Relaxed crystal structures

AgNiF4 (P21/c), relaxed in r2SCAN+U:
{"group": "P2_1/c", "cell": {"a": 5.664, "b": 4.879, "c": 5.674, "beta": 106.19}, "sites": [["Ni", "2a", 0, 0, 0], ["Ag", "2d", 0.5, 0, 0.5], ["F", "4e", 0.3274, 0.1676, 0.0958], ["F", "4e", 0.8686, 0.2907, 0.1848]]}

CuNiF5 (Cc), relaxed in r2SCAN+U:
{"group": "Cc", "cell": {"a": 12.462, "b": 4.7, "c": 5.352, "beta": 103.88}, "sites": [["Cu", "4a", 0.14, 0.254, 0.21], ["Ni", "4a", 0.8563, 0.2562, 0.134], ["F", "4a", 0.0022, 0.0917, 0.1631], ["F", "4a", 0.1004, 0.5649, 0.39], ["F", "4a", 0.8936, 0.5911, -0.0276], ["F", "4a", 0.2878, 0.4156, 0.2816], ["F", "4a", 0.6939, 0.4318, 0.0438]]}

AgNiF4 (I-4m2), relaxed in r2SCAN+U:
{"group": "I-4m2", "cell": {"a": 4.063, "c": 10.055}, "sites": [["Ni", "2a", 0, 0, 0], ["Ag", "2c", 0, 0.5, 0.25], ["F", "4e", 0, 0, 0.2046], ["F", "4f", 0, 0.5, 0.0079]]}

NiCoF6 (P2/c), relaxed in r2SCAN+U:
{"group": "P2/c", "cell": {"a": 5.271, "b": 4.807, "c": 7.116, "beta": 94.45}, "sites": [["Ni", "2a", 0, 0, 0], ["Co", "2b", 0.5, 0.5, 0], ["F", "2e", 0, 0.8661, 0.25], ["F", "2f", 0.5, 0.6399, 0.25], ["F", "4g", 0.3175, 0.1955, 0.0678], ["F", "4g", 0.1756, 0.3009, 0.4347]]}

NaNiF3 (Pm-3m), relaxed in r2SCAN+U:
{"group": "Pm-3m", "cell": {"a": 3.937}, "sites": [["Na", "1b", 0.5, 0.5, 0.5], ["Ni", "1a", 0, 0, 0], ["F", "3d", 0.5, 0, 0]]}

AgNiF3 (Pm-3m), relaxed in HSE06:
{"group": "Pm-3m", "cell": {"a": 3.98}, "sites": [["Ag", "1b", 0.5, 0.5, 0.5], ["Ni", "1a", 0, 0, 0], ["F", "3d", 0.5, 0, 0]]}

NiPd2F6 (P42/mnm), relaxed in r2SCAN+U:
{"group": "P4_2/mnm", "cell": {"a": 4.903, "c": 9.77}, "sites": [["Ni", "2a", 0, 0, 0], ["Pd", "4e", 0, 0, 0.3342], ["F", "4f", 0.2888, 0.2888, 0], ["F", "8j", 0.3103, 0.3103, 0.3433]]}

NiCoF5 (Cc), relaxed in r2SCAN+U:
{"group": "Cc", "cell": {"a": 12.504, "b": 4.745, "c": 5.484, "beta": 104.67}, "sites": [["Co", "4a", 0.139, 0.2529, 0.21], ["Ni", "4a", 0.8553, 0.2609, 0.145], ["F", "4a", 0.0059, 0.0946, 0.1838], ["F", "4a", 0.1052, 0.5756, 0.3882], ["F", "4a", 0.8959, 0.5852, 0.9773], ["F", "4a", 0.2875, 0.4096, 0.29], ["F", "4a", 0.6962, 0.4266, 0.0532]]}

NaNiF3 (Pnma), relaxed in r2SCAN+U:
{"group": "Pnma", "cell": {"a": 5.539, "b": 7.654, "c": 5.323}, "sites": [["Na", "4c", 0.0622, 0.25, 0.9819], ["Ni", "4b", 0, 0, 0.5], ["F", "4c", 0.4634, 0.25, 0.1071], ["F", "8d", 0.3005, 0.0556, 0.6951]]}
